Relaxed structures from a DFT study of an O vacancy holding one H in amorphous Ga-Zn oxide (Ga:Zn = 1:2)

They can include metastable forms and reference structures, such as a clean host or a free molecule. Learned potentials proposed many of the starting structures, and made any amorphous part.

A periodic cell (Ga24HO83Zn48, charge +1), relaxed in r2SCAN:
156
Lattice="12.5407 0 0 0 12.5407 0 0 0 12.5407" pbc="T T T"
Zn 11.174 7.212 0.042
O 7.016 11.529 0.016
Zn 2.156 11.06 0.137
O 11.785 0.689 0.155
Ga 7.258 7.716 0.207
O 6.792 3.031 0.446
O 0.358 10.361 0.415
O 8.911 1.241 0.621
Zn 0.989 3.951 0.568
Ga 5.623 10.495 0.574
O 4.504 1.423 0.907
O 9.595 6.433 0.899
Ga 10.173 4.685 0.986
O 1.871 5.646 1.035
Zn 2.638 1.074 1.145
O 9.994 10.895 1.088
Ga 11.663 11.587 1.056
Zn 7.058 4.785 1.244
Ga 3.208 6.911 1.344
Zn 8.38 11.925 1.319
O 11.887 4.471 1.624
O 12.156 7.396 1.706
Zn 0.692 8.936 1.69
Zn 12.072 1.754 1.816
O 1.407 2.444 1.875
O 7.368 7.945 2.048
O 2.573 8.467 2.021
O 2.434 11.91 2.138
O 8.893 3.919 2.167
Ga 8.905 2.049 2.263
O 5.31 10.04 2.323
O 4.717 6.685 2.373
Zn 5.446 2.078 2.457
Ga 0.216 5.885 2.563
O 4.131 3.582 2.731
Zn 9.194 7.344 2.682
O 12.237 12.332 2.678
Ga 5.723 8.282 2.843
O 7.284 1.723 3.083
O 10.542 1.74 3.05
O 6.622 4.843 3.124
Zn 4.095 11.338 3.067
Ga 2.344 3.367 3.215
O 7.982 11.446 3.253
Ga 4.859 5.127 3.44
O 0.584 9.745 3.481
O 1.513 4.947 3.562
O 9.94 8.849 3.628
Ga 1.229 11.492 3.557
O 5.087 0.339 3.821
Ga 8.218 4.53 3.941
Zn 2.421 8.916 3.897
Ga 6.938 0.177 4.053
O 9.233 5.988 4.092
Ga 11.228 0.446 4.248
Zn 11.741 8.588 4.23
O 12.252 6.67 4.311
Ga 9.04 10.271 4.292
O 2.873 10.756 4.495
O 5.318 8.341 4.619
O 2.51 2.449 4.813
O 10.327 11.474 4.961
O 4.122 5.402 5.052
O 0.423 12.385 5.073
Zn 1.34 5.937 5.216
Zn 4.122 1.228 5.254
Zn 10.689 6.031 5.332
O 8.204 3.44 5.422
O 2.24 7.731 5.425
Zn 4.204 7.199 5.685
O 7.376 0.602 5.799
O 10.758 1.377 5.845
O 8.123 9.833 5.843
Zn 1.302 1.349 5.887
O 5.109 2.741 5.909
Zn 3.476 3.856 6.002
Zn 6.253 9.268 5.991
O 11.45 4.411 6.108
O 12.215 9.169 6.149
Ga 6.866 2.407 6.218
Zn 10.028 3.098 6.207
Zn 11.941 11.075 6.247
Zn 9.349 0.181 6.278
Zn 3.456 11.092 6.299
O 2.987 0.448 6.678
O 1.83 4.824 6.803
Ga 1.365 8.612 6.8
O 5.371 10.859 6.826
O 10.004 6.856 6.996
Zn 8.64 8.299 7.103
Ga 0.19 3.996 7.345
O 0.589 2.218 7.435
O 2.245 10.056 7.447
Zn 7.119 11.532 7.421
O 6.778 8.127 7.523
O 4.008 7.14 7.578
Zn 11.33 8.143 7.613
O 8.825 12.083 7.947
O 11.608 11.664 8.036
O 6.824 2.201 8.068
O 9.551 3.364 8.109
O 0.62 7.481 8.08
Zn 2.66 6.025 8.161
Zn 11.922 0.99 8.3
Zn 10.013 5.276 8.284
Ga 2.641 0.805 8.475
O 9.899 9.194 8.524
Ga 5.475 7.49 8.622
Zn 4.973 10.691 8.747
O 11.913 4.643 8.931
Ga 10.043 11.047 8.855
O 3.386 2.417 8.968
H 1.249 0.404 9.113
Zn 5.261 2.252 9.117
Ga 8.277 2.618 9.131
Zn 2.267 10.378 9.277
O 3.57 11.897 9.315
Zn 0.271 6.218 9.548
O 6.726 11.137 9.514
O 5.883 6.134 9.734
O 4.94 8.97 9.668
O 9.332 6.175 9.828
O 2.171 5.415 9.853
O 11.563 1.582 10.093
Zn 9.657 7.984 10.103
Zn 2.603 3.572 10.366
Zn 7.631 5.593 10.395
O 8.549 1.346 10.521
Zn 11.503 3.495 10.53
O 7.54 3.675 10.452
Zn 6.74 9.524 10.561
O 9.892 11.392 10.634
O 5.504 1.233 10.797
Zn 7.168 12.503 10.806
O 2.01 9.56 10.906
Zn 4.002 0.004 11.155
Zn 10.292 0.622 11.295
Zn 0.591 1.245 11.271
O 0.185 6.91 11.321
Zn 0.26 8.985 11.262
O 0.88 3.254 11.354
Zn 4.966 5.694 11.364
O 8.248 8.637 11.43
O 10.94 8.744 11.382
Zn 3.9 8.882 11.36
O 4.22 3.9 11.486
Zn 1.933 6.214 11.628
O 2.186 0.391 11.872
Ga 8.335 2.682 11.905
O 10.028 3.637 11.995
Zn 9.612 10.034 11.968
Ga 5.217 2.525 12.149
O 3.655 7.046 12.064
O 4.064 10.861 12.199
O 6.802 5.982 12.33
O 5.807 8.83 12.308

A periodic cell (Ga24HO83Zn48, charge +1), relaxed in HSE06:
156
Lattice="12.5407 0 0 0 12.5407 0 0 0 12.5407" pbc="T T T"
O 6.994 11.54 0.037
Zn 11.188 7.205 0.055
Zn 2.141 11.071 0.122
O 11.781 0.675 0.154
Ga 7.237 7.741 0.2
O 6.801 3.049 0.448
O 0.353 10.352 0.424
O 8.897 1.251 0.643
Zn 1 3.952 0.585
Ga 5.604 10.501 0.577
O 4.506 1.453 0.92
O 9.619 6.412 0.916
Ga 10.18 4.669 1.004
O 1.918 5.626 1.009
O 9.984 10.907 1.066
Ga 11.656 11.576 1.056
Zn 2.647 1.071 1.151
Zn 7.069 4.802 1.241
Ga 3.217 6.914 1.337
Zn 8.374 11.929 1.324
O 11.893 4.469 1.635
O 12.204 7.378 1.695
Zn 0.712 8.935 1.7
Zn 12.079 1.727 1.823
O 1.412 2.442 1.886
O 7.355 7.955 2.039
O 2.584 8.456 2.033
O 2.431 11.913 2.141
O 8.903 3.917 2.191
Ga 8.908 2.053 2.28
O 5.299 10.045 2.322
O 4.72 6.696 2.375
Zn 5.453 2.085 2.47
Ga 0.203 5.876 2.58
O 4.135 3.59 2.748
Zn 9.177 7.337 2.682
O 12.229 12.317 2.675
Ga 5.72 8.294 2.853
O 7.291 1.725 3.1
O 10.546 1.727 3.051
O 6.622 4.849 3.12
Zn 4.093 11.35 3.077
Ga 2.348 3.376 3.214
O 7.984 11.456 3.264
Ga 4.862 5.14 3.434
O 1.525 4.96 3.548
O 0.595 9.743 3.486
O 9.973 8.859 3.554
Ga 1.226 11.49 3.551
O 5.094 0.347 3.832
Zn 2.43 8.923 3.905
Ga 8.204 4.534 3.952
Ga 6.94 0.181 4.063
O 9.209 5.993 4.107
Ga 11.219 0.436 4.248
Zn 11.748 8.579 4.219
O 12.24 6.654 4.313
Ga 9.054 10.247 4.252
O 2.87 10.766 4.496
O 5.32 8.364 4.627
O 2.514 2.463 4.81
O 10.33 11.453 4.941
O 4.136 5.411 5.046
O 0.42 12.393 5.056
Zn 1.349 5.945 5.208
Zn 4.129 1.252 5.257
Zn 10.682 5.995 5.329
O 8.191 3.445 5.431
O 2.243 7.735 5.433
Zn 4.219 7.204 5.688
O 7.36 0.607 5.811
O 10.723 1.346 5.84
O 8.16 9.734 5.768
Zn 1.308 1.351 5.874
O 5.114 2.75 5.94
Zn 3.482 3.871 5.992
Zn 6.282 9.296 5.999
O 11.446 4.377 6.1
O 12.222 9.163 6.142
Ga 6.867 2.414 6.236
Zn 10.021 3.072 6.216
Zn 11.941 11.07 6.23
Zn 9.328 0.125 6.256
Zn 3.449 11.093 6.302
O 2.989 0.454 6.669
O 1.819 4.824 6.798
Ga 1.365 8.614 6.803
O 5.372 10.872 6.841
O 10.017 6.83 6.993
Zn 8.644 8.265 7.072
Ga 0.186 3.986 7.338
O 0.588 2.21 7.425
O 6.783 8.125 7.523
O 2.242 10.054 7.451
Zn 7.049 11.645 7.52
O 4.02 7.124 7.578
Zn 11.333 8.129 7.591
O 8.825 12.03 7.929
O 11.611 11.648 8.024
O 6.825 2.177 8.084
O 9.533 3.356 8.113
Zn 2.642 6.036 8.146
O 0.628 7.474 8.072
Zn 11.938 0.971 8.304
Zn 10.008 5.266 8.292
Ga 2.651 0.82 8.458
O 9.91 9.169 8.515
Ga 5.488 7.473 8.611
Zn 4.937 10.655 8.747
Ga 10.052 11.016 8.836
O 11.919 4.636 8.925
O 3.384 2.419 8.972
H 1.258 0.368 9.085
Zn 5.263 2.279 9.145
Ga 8.275 2.609 9.145
Zn 2.196 10.464 9.269
O 3.568 11.912 9.304
Zn 0.282 6.208 9.548
O 6.671 11.182 9.539
O 5.887 6.118 9.72
O 4.955 8.949 9.665
O 2.178 5.424 9.849
O 9.323 6.173 9.825
O 11.576 1.578 10.088
Zn 9.641 7.982 10.106
Zn 2.608 3.586 10.371
Zn 7.63 5.581 10.399
O 8.551 1.341 10.536
Zn 11.517 3.488 10.531
O 7.549 3.663 10.463
Zn 6.726 9.542 10.556
O 9.923 11.373 10.609
O 5.49 1.255 10.817
Zn 7.136 12.528 10.847
O 1.986 9.598 10.884
Zn 3.995 0.009 11.146
Zn 10.303 0.603 11.266
Zn 0.588 1.258 11.294
O 0.199 6.92 11.312
Zn 3.881 8.903 11.337
Zn 0.252 8.98 11.263
O 0.884 3.26 11.365
Zn 4.966 5.715 11.356
O 8.231 8.652 11.423
O 10.93 8.722 11.391
O 4.236 3.91 11.477
Zn 1.944 6.221 11.625
O 2.187 0.399 11.876
Ga 8.347 2.678 11.92
O 10.032 3.632 12.01
Zn 9.621 10.031 11.953
O 3.659 7.072 12.06
Ga 5.221 2.546 12.166
O 4.056 10.867 12.193
O 6.804 6.005 12.331
O 5.799 8.852 12.302

A periodic cell (Ga24HO83Zn48, net moment 1 μB), relaxed in r2SCAN:
156
Lattice="12.5407 0 0 0 12.5407 0 0 0 12.5407" pbc="T T T"
Zn 11.319 7.178 0.019
O 6.978 11.56 0.05
Zn 0.845 4.671 0.092
O 11.743 0.836 0.208
Ga 7.318 7.718 0.199
O 6.774 3.038 0.433
O 0.39 10.469 0.434
Zn 2.244 11.101 0.438
O 8.867 1.244 0.611
Ga 5.611 10.496 0.595
O 9.608 6.484 0.831
Ga 10.131 4.725 0.931
O 4.504 1.397 0.96
O 10.05 10.943 1.023
Ga 11.683 11.743 1.094
Zn 2.616 1.144 1.213
Zn 7.033 4.787 1.235
Ga 3.138 6.957 1.346
Zn 8.403 11.914 1.293
O 1.846 5.665 1.416
O 11.858 4.428 1.536
Zn 12.024 2.198 1.732
Zn 0.621 8.936 1.666
O 12.133 7.361 1.758
O 1.389 2.39 1.933
O 7.392 7.941 2.044
O 2.551 8.571 1.971
O 8.861 3.95 2.131
Ga 8.887 2.072 2.244
O 2.489 11.93 2.247
O 5.311 10.031 2.34
O 4.672 6.741 2.385
Zn 5.407 2.072 2.523
Ga 0.256 5.816 2.606
Zn 9.255 7.344 2.639
O 4.099 3.592 2.734
O 12.253 12.309 2.734
Ga 5.75 8.275 2.858
O 10.542 1.775 2.983
O 7.28 1.749 3.097
O 6.593 4.887 3.119
Ga 2.29 3.345 3.196
Zn 4.129 11.3 3.185
O 8.008 11.457 3.228
Ga 4.813 5.153 3.401
O 9.994 8.867 3.544
O 0.579 9.736 3.477
Ga 1.224 11.485 3.603
O 1.231 4.689 3.776
O 5.126 0.321 3.859
Ga 8.195 4.558 3.925
Zn 2.38 8.892 3.889
Ga 6.981 0.185 4.058
O 9.264 5.983 4.057
Ga 11.227 0.471 4.19
Zn 11.755 8.571 4.239
Ga 9.065 10.252 4.245
O 12.274 6.682 4.338
O 5.379 8.358 4.644
O 2.864 10.708 4.563
O 2.571 2.395 4.805
O 10.332 11.468 4.921
O 4.016 5.429 4.992
O 0.433 12.371 5.107
Zn 1.369 5.92 5.234
Zn 4.159 1.202 5.299
Zn 10.716 5.996 5.314
O 8.179 3.478 5.416
O 2.243 7.718 5.443
Zn 4.231 7.219 5.656
O 7.391 0.605 5.811
O 10.701 1.369 5.765
O 8.164 9.725 5.755
Zn 1.357 1.319 5.864
O 5.134 2.765 5.883
Zn 3.471 3.836 5.942
Zn 6.278 9.328 6.045
O 11.426 4.37 6.124
Ga 6.874 2.405 6.221
Zn 9.997 3.071 6.181
O 12.242 9.146 6.178
Zn 11.93 11.045 6.186
Zn 9.379 0.111 6.304
Zn 3.382 11.042 6.39
O 3.029 0.422 6.721
O 1.834 4.765 6.816
Ga 1.374 8.557 6.864
O 5.334 10.864 6.909
O 10.006 6.815 6.976
Zn 8.659 8.263 7.046
Ga 0.192 3.93 7.319
O 0.637 2.148 7.449
O 4.077 7.083 7.543
O 6.814 8.129 7.54
Zn 11.325 8.103 7.617
O 2.316 9.918 7.585
Zn 6.976 11.684 7.578
O 11.515 11.698 7.93
O 8.77 12.024 7.955
O 6.787 2.118 8.075
O 9.495 3.328 8.079
Zn 2.724 5.959 8.097
O 0.568 7.392 8.103
Zn 10.008 5.232 8.258
Zn 12.033 0.912 8.378
Ga 2.574 0.866 8.493
O 9.904 9.164 8.524
Ga 5.514 7.46 8.617
Zn 4.784 10.645 8.808
Ga 10.035 11.018 8.836
O 11.89 4.549 8.897
O 3.368 2.472 8.988
Ga 8.253 2.56 9.119
Zn 5.243 2.308 9.168
Zn 1.914 10.4 9.404
O 3.335 11.848 9.387
Zn 0.27 6.081 9.559
O 6.565 11.208 9.569
O 5.876 6.087 9.73
O 5.014 8.927 9.687
O 2.245 5.542 9.841
O 9.325 6.146 9.804
H 0.387 10.869 9.937
O 11.607 1.539 10.12
Zn 9.708 7.943 10.099
O 7.5 3.63 10.421
Zn 2.597 3.673 10.399
Zn 7.628 5.556 10.384
O 8.538 1.301 10.521
Zn 11.496 3.462 10.53
Zn 6.787 9.553 10.541
O 10.002 11.341 10.628
O 5.425 1.223 10.825
Zn 7.076 0.002 10.866
O 2.033 8.962 10.855
Zn 1.956 7.027 11.15
Zn 0.156 9.709 11.114
Zn 3.912 12.531 11.166
Zn 10.3 0.599 11.298
O 0.879 3.287 11.328
O 11.116 8.655 11.327
Zn 0.618 1.304 11.386
Zn 4.949 5.686 11.376
O 8.314 8.658 11.416
Zn 3.986 8.881 11.381
O 4.231 3.89 11.492
O 0.157 6.237 11.5
Ga 8.308 2.667 11.892
O 2.165 0.365 11.978
O 9.983 3.638 11.96
Zn 9.749 9.962 11.96
O 3.666 7.005 12.112
Ga 5.177 2.507 12.197
O 4.021 10.812 12.214
O 6.823 5.993 12.316
O 5.871 8.853 12.305

A periodic cell (Ga24HO83Zn48, net moment 1 μB), relaxed in HSE06:
156
Lattice="12.5407 0 0 0 12.5407 0 0 0 12.5407" pbc="T T T"
Zn 11.321 7.178 0.028
Zn 0.831 4.684 0.087
O 6.972 11.556 0.059
O 11.745 0.824 0.209
Ga 7.3 7.732 0.198
O 6.786 3.048 0.426
O 0.393 10.473 0.435
Zn 2.241 11.127 0.438
O 8.859 1.249 0.621
Ga 5.603 10.499 0.599
Ga 10.139 4.717 0.947
O 9.624 6.471 0.851
O 4.512 1.422 0.969
O 10.046 10.95 1.011
Ga 11.68 11.736 1.094
Zn 2.628 1.153 1.22
Zn 7.046 4.792 1.229
Ga 3.143 6.952 1.347
Zn 8.399 11.914 1.3
O 1.855 5.666 1.405
O 11.865 4.434 1.54
Zn 12.033 2.176 1.741
O 12.165 7.367 1.75
Zn 0.648 8.943 1.667
O 1.393 2.382 1.957
O 7.373 7.946 2.039
O 2.564 8.558 1.983
O 8.869 3.949 2.146
Ga 8.89 2.075 2.248
O 5.304 10.035 2.339
O 2.486 11.937 2.251
O 4.673 6.739 2.386
Zn 5.411 2.08 2.535
Ga 0.267 5.82 2.595
Zn 9.229 7.342 2.649
O 12.244 12.298 2.733
O 4.096 3.596 2.75
Ga 5.736 8.28 2.86
O 10.542 1.762 2.975
O 7.287 1.75 3.101
O 6.589 4.879 3.109
Ga 2.29 3.349 3.205
Zn 4.129 11.314 3.191
O 8.005 11.466 3.243
Ga 4.817 5.156 3.4
O 9.989 8.872 3.53
O 0.586 9.739 3.476
Ga 1.221 11.487 3.599
O 1.256 4.715 3.764
O 5.13 0.329 3.869
Ga 8.178 4.556 3.931
Zn 2.384 8.901 3.897
Ga 6.983 0.196 4.066
O 9.229 5.986 4.069
Ga 11.219 0.463 4.187
Zn 11.755 8.569 4.217
Ga 9.063 10.249 4.241
O 12.255 6.675 4.325
O 5.364 8.361 4.641
O 2.862 10.717 4.56
O 2.57 2.405 4.813
O 10.332 11.46 4.916
O 4.051 5.425 4.999
O 0.43 12.378 5.093
Zn 1.339 5.927 5.237
Zn 4.16 1.218 5.308
Zn 10.7 5.984 5.303
O 8.165 3.48 5.419
O 2.236 7.714 5.444
O 10.674 1.362 5.743
Zn 4.226 7.21 5.662
O 8.166 9.701 5.738
O 7.382 0.614 5.817
Zn 1.361 1.316 5.868
O 5.133 2.766 5.91
Zn 3.469 3.846 5.935
Zn 6.284 9.317 6.041
O 11.417 4.364 6.112
Ga 6.872 2.412 6.236
Zn 9.991 3.064 6.182
O 12.245 9.147 6.167
Zn 11.931 11.049 6.178
Zn 9.371 0.097 6.295
Zn 3.385 11.038 6.389
O 3.031 0.417 6.72
O 1.816 4.772 6.812
Ga 1.368 8.559 6.857
O 5.34 10.855 6.911
O 10.011 6.813 6.968
Zn 8.655 8.25 7.044
Ga 0.178 3.93 7.309
O 0.612 2.155 7.427
O 4.073 7.082 7.549
O 6.809 8.108 7.529
Zn 11.327 8.102 7.596
O 2.311 9.914 7.575
Zn 6.972 11.693 7.594
O 11.521 11.694 7.925
O 8.776 11.993 7.941
O 6.788 2.124 8.086
O 9.477 3.333 8.075
Zn 2.695 5.979 8.086
O 0.574 7.392 8.097
Zn 9.996 5.235 8.256
Zn 12.075 0.893 8.397
Ga 2.585 0.844 8.495
O 9.912 9.155 8.52
Ga 5.513 7.449 8.611
Zn 4.796 10.63 8.805
Ga 10.045 11.007 8.824
O 11.884 4.546 8.887
O 3.367 2.447 8.998
Ga 8.253 2.565 9.126
Zn 5.244 2.315 9.187
Zn 1.917 10.394 9.395
O 3.348 11.834 9.385
Zn 0.273 6.065 9.556
O 6.564 11.216 9.576
O 5.877 6.083 9.723
O 5.026 8.916 9.686
O 2.245 5.544 9.836
O 9.315 6.158 9.792
H 0.381 10.869 9.932
O 11.617 1.536 10.123
Zn 9.698 7.951 10.106
O 7.515 3.63 10.43
Zn 2.605 3.674 10.393
Zn 7.627 5.554 10.385
O 8.542 1.307 10.525
Zn 11.509 3.454 10.524
Zn 6.778 9.558 10.546
O 10.011 11.335 10.611
O 5.427 1.226 10.838
O 2.031 8.959 10.845
Zn 7.073 0.007 10.879
Zn 1.964 7.025 11.148
Zn 0.157 9.697 11.122
Zn 3.912 12.528 11.161
Zn 10.309 0.59 11.281
O 0.886 3.293 11.329
O 11.11 8.652 11.334
Zn 0.62 1.314 11.403
Zn 4.952 5.69 11.371
O 8.303 8.664 11.423
Zn 3.982 8.885 11.377
O 4.25 3.884 11.477
O 0.16 6.246 11.493
Ga 8.321 2.667 11.897
O 2.176 0.381 11.984
O 9.988 3.638 11.974
Zn 9.75 9.966 11.951
O 3.669 7.008 12.115
Ga 5.189 2.512 12.202
O 4.02 10.815 12.217
O 6.827 6.007 12.318
O 5.864 8.864 12.305

A periodic cell (Ga24HO83Zn48, charge -1), relaxed in r2SCAN:
156
Lattice="12.5407 0 0 0 12.5407 0 0 0 12.5407" pbc="T T T"
O 6.885 11.574 0.051
O 11.773 0.709 0.209
Ga 7.302 7.809 0.238
O 6.818 3.134 0.259
O 8.907 1.23 0.466
O 0.338 10.374 0.511
Zn 1.008 3.928 0.562
Ga 5.524 10.474 0.572
O 9.694 6.476 0.824
Ga 10.17 4.702 0.901
O 2.09 5.497 0.948
O 4.434 1.61 1
O 10.038 10.902 1.042
Ga 11.704 11.62 1.125
Zn 2.613 1.018 1.234
Zn 7.074 4.795 1.2
Zn 8.383 11.842 1.186
Ga 3.17 6.941 1.36
O 11.867 4.467 1.6
O 12.337 7.321 1.616
Zn 0.715 8.974 1.744
Zn 12.093 1.782 1.865
O 1.39 2.48 1.879
Ga 8.898 2.003 2.139
O 8.896 3.892 2.06
O 7.383 7.947 2.088
O 2.546 8.402 2.201
O 4.748 6.72 2.334
O 5.261 10.019 2.323
O 2.436 11.938 2.266
Zn 5.351 2.11 2.634
Ga 0.146 5.855 2.638
Zn 9.257 7.314 2.619
O 12.261 12.367 2.749
O 4.088 3.667 2.787
O 7.273 1.614 2.899
Ga 5.727 8.305 2.909
O 10.49 1.692 2.995
O 6.642 4.827 3.062
Zn 4.053 11.282 3.137
O 7.988 11.303 3.089
Ga 2.316 3.374 3.274
Ga 4.884 5.187 3.414
O 10.075 8.821 3.451
O 1.515 4.993 3.595
O 0.598 9.772 3.558
Ga 1.253 11.53 3.659
Ga 6.932 0.04 3.848
O 5.088 0.284 3.774
Ga 8.262 4.488 3.841
O 9.263 5.954 4.022
Zn 2.391 8.94 4.066
Ga 9.063 10.16 4.138
Ga 11.196 0.406 4.246
O 12.197 6.659 4.321
Zn 11.776 8.596 4.307
O 2.418 2.183 4.636
O 2.876 10.788 4.641
O 5.274 8.459 4.675
O 10.349 11.341 4.863
O 4.345 5.502 5.105
Zn 4.082 1.302 5.181
O 0.426 12.366 5.175
O 5.479 2.65 5.253
O 8.307 3.358 5.265
Zn 1.29 5.957 5.295
Zn 10.656 5.963 5.346
O 7.494 0.387 5.551
O 2.193 7.757 5.604
O 8.145 9.556 5.599
O 10.642 1.24 5.802
Zn 4.196 7.31 5.786
Zn 1.348 1.351 6.002
Ga 7.079 2.159 5.964
O 11.392 4.296 6.02
Zn 6.261 9.477 6.062
Zn 10.028 2.969 6.191
Zn 4.666 4.043 6.242
O 12.236 9.1 6.221
Zn 11.952 11.014 6.223
Zn 9.339 12.431 6.234
Zn 3.408 11.258 6.449
O 3.147 0.694 6.834
O 5.35 11.002 6.921
O 1.454 5.096 6.989
O 10.005 6.817 6.997
Zn 8.579 8.223 7.005
Ga 1.389 8.65 7.045
Ga 0.07 3.924 7.336
O 0.504 2.148 7.518
O 6.712 8.08 7.456
O 2.228 10.166 7.577
O 3.932 7.088 7.666
Zn 11.233 8.193 7.668
Zn 6.811 12.165 7.71
O 6.87 1.762 7.771
O 8.691 12.017 7.918
O 9.383 3.373 8.012
O 4.307 3.895 8.036
O 11.436 11.581 7.966
Zn 3.057 5.435 8.082
Zn 9.932 5.233 8.282
Zn 12.089 0.762 8.495
O 0.462 7.862 8.507
O 9.725 9.169 8.505
Ga 3.122 1.317 8.643
Ga 5.44 7.492 8.61
Zn 4.825 10.695 8.813
Ga 9.889 11.019 8.843
Ga 8.117 2.467 8.921
O 11.797 4.607 8.915
Zn 0.484 6.046 9.321
Zn 1.814 11.053 9.265
O 3.559 12.095 9.302
Zn 5.471 3.981 9.5
H 0.858 12.356 9.493
O 6.576 11.25 9.601
O 5.824 6.074 9.74
O 5.014 8.963 9.68
O 2.235 5.212 9.82
O 9.268 6.177 9.801
O 11.484 1.559 10.147
O 7.316 3.691 10.123
Zn 9.619 7.975 10.094
Zn 2.529 3.299 10.171
O 8.456 1.382 10.426
Zn 11.491 3.475 10.5
Zn 7.645 5.617 10.466
Zn 0.392 8.622 10.579
Zn 6.784 9.636 10.609
O 9.845 11.389 10.626
O 1.941 9.711 10.71
Zn 6.976 0.081 10.889
O 5.404 1.259 10.864
Zn 3.959 0.035 11.185
O 0.269 6.706 11.188
O 11.09 8.654 11.204
Zn 3.767 8.973 11.199
Zn 10.224 0.602 11.342
Zn 0.552 1.209 11.304
O 4.365 3.962 11.253
O 0.839 3.22 11.35
Zn 4.94 5.902 11.502
O 8.313 8.707 11.468
Zn 2.01 6.005 11.576
Ga 8.296 2.691 11.766
O 9.906 3.722 11.869
Zn 9.898 9.977 11.925
O 2.156 0.387 11.952
O 3.582 7.184 12.054
Ga 5.171 2.538 12.153
O 3.983 10.825 12.165
O 6.832 6.057 12.314
O 5.835 8.845 12.291
Zn 2 10.991 12.393
Zn 11.374 7.191 12.491

A periodic cell (Ga24HO83Zn48, charge -1), relaxed in HSE06:
156
Lattice="12.5407 0 0 0 12.5407 0 0 0 12.5407" pbc="T T T"
O 6.875 11.571 0.062
O 11.778 0.693 0.215
O 6.827 3.138 0.247
Ga 7.293 7.819 0.239
O 8.911 1.231 0.474
O 0.345 10.372 0.529
Zn 1.012 3.936 0.585
Ga 5.513 10.474 0.571
O 9.712 6.468 0.843
Ga 10.171 4.698 0.914
O 2.147 5.469 0.915
O 4.428 1.64 0.996
O 10.036 10.906 1.028
Ga 11.702 11.608 1.129
Zn 2.617 1.022 1.233
Zn 7.081 4.793 1.193
Zn 8.377 11.835 1.194
Ga 3.171 6.934 1.355
O 11.864 4.474 1.611
O 12.379 7.306 1.612
Zn 0.737 8.969 1.75
Zn 12.101 1.751 1.875
O 1.387 2.481 1.893
Ga 8.906 2.001 2.143
O 8.9 3.886 2.069
O 7.368 7.954 2.084
O 2.559 8.388 2.207
O 4.748 6.72 2.332
O 5.248 10.022 2.318
O 2.434 11.966 2.293
Zn 5.351 2.107 2.63
Zn 9.233 7.315 2.631
Ga 0.116 5.854 2.661
O 4.085 3.667 2.813
O 12.248 12.35 2.754
O 7.279 1.61 2.891
Ga 5.712 8.31 2.905
O 10.492 1.679 2.996
O 6.639 4.819 3.051
Zn 4.051 11.295 3.146
O 7.985 11.305 3.099
Ga 2.311 3.383 3.28
Ga 4.887 5.19 3.408
O 10.068 8.825 3.447
O 1.508 5.003 3.583
O 0.603 9.769 3.559
Ga 1.25 11.526 3.661
Ga 6.933 0.049 3.847
O 5.093 0.294 3.776
Ga 8.247 4.481 3.841
O 9.236 5.948 4.027
Zn 2.393 8.941 4.067
Ga 9.06 10.158 4.14
Ga 11.189 0.395 4.249
O 12.173 6.656 4.327
Zn 11.772 8.602 4.302
O 2.414 2.208 4.65
O 2.875 10.785 4.639
O 5.264 8.462 4.668
O 10.347 11.334 4.864
O 4.373 5.508 5.1
Zn 4.074 1.319 5.182
O 0.42 12.367 5.166
O 5.486 2.643 5.278
O 8.299 3.354 5.262
Zn 1.28 5.96 5.29
Zn 10.632 5.951 5.347
O 7.495 0.391 5.543
O 2.186 7.753 5.603
O 8.147 9.54 5.591
O 10.629 1.232 5.795
Zn 4.194 7.305 5.784
Zn 1.346 1.35 5.998
Ga 7.085 2.151 5.971
O 11.383 4.293 6.019
Zn 6.265 9.466 6.056
Zn 10.024 2.963 6.19
Zn 4.694 4.057 6.241
O 12.236 9.104 6.216
Zn 11.951 11.021 6.229
Zn 9.329 12.426 6.226
Zn 3.413 11.248 6.446
O 3.138 0.683 6.828
O 5.356 10.994 6.922
O 1.435 5.106 6.989
O 9.998 6.815 6.995
Zn 8.571 8.218 7.012
Ga 1.381 8.645 7.038
Ga 0.06 3.929 7.332
O 0.493 2.159 7.502
O 6.705 8.069 7.452
O 2.224 10.155 7.562
O 3.932 7.093 7.665
Zn 11.231 8.189 7.65
Zn 6.821 12.162 7.726
O 6.895 1.747 7.773
O 8.696 11.967 7.9
O 9.372 3.376 8.008
O 4.313 3.919 8.029
O 11.451 11.579 7.978
Zn 3.05 5.438 8.074
Zn 9.927 5.233 8.287
Zn 12.102 0.769 8.501
O 0.456 7.857 8.496
O 9.737 9.159 8.51
Ga 3.106 1.297 8.637
Ga 5.434 7.492 8.607
Zn 4.843 10.691 8.809
Ga 9.904 11.008 8.838
Ga 8.117 2.475 8.929
O 11.795 4.606 8.913
Zn 1.827 11.048 9.241
Zn 0.486 6.04 9.321
O 3.57 12.085 9.298
H 0.918 12.413 9.441
Zn 5.466 4.003 9.5
O 6.578 11.257 9.612
O 5.825 6.086 9.742
O 5.015 8.959 9.679
O 2.237 5.216 9.814
O 9.256 6.182 9.796
O 7.312 3.692 10.117
Zn 9.613 7.974 10.105
O 11.491 1.559 10.155
Zn 2.535 3.31 10.181
O 8.456 1.391 10.432
Zn 11.505 3.473 10.504
Zn 7.641 5.612 10.467
Zn 0.38 8.611 10.559
Zn 6.774 9.639 10.616
O 9.857 11.386 10.615
O 1.92 9.72 10.695
Zn 6.971 0.086 10.903
O 5.399 1.256 10.878
Zn 3.954 0.032 11.18
O 0.278 6.708 11.184
O 11.087 8.644 11.215
Zn 3.757 8.983 11.189
Zn 10.231 0.596 11.338
Zn 0.552 1.228 11.323
O 4.376 3.969 11.252
O 0.844 3.23 11.366
Zn 4.946 5.916 11.502
O 8.306 8.709 11.473
Zn 2.021 6.017 11.568
Ga 8.31 2.685 11.777
O 9.906 3.724 11.882
Zn 9.896 9.978 11.914
O 2.156 0.387 11.952
Ga 5.178 2.546 12.148
O 3.586 7.199 12.053
O 3.976 10.82 12.162
O 6.837 6.068 12.319
O 5.837 8.854 12.292
Zn 1.981 10.995 12.356
Zn 11.389 7.192 12.504
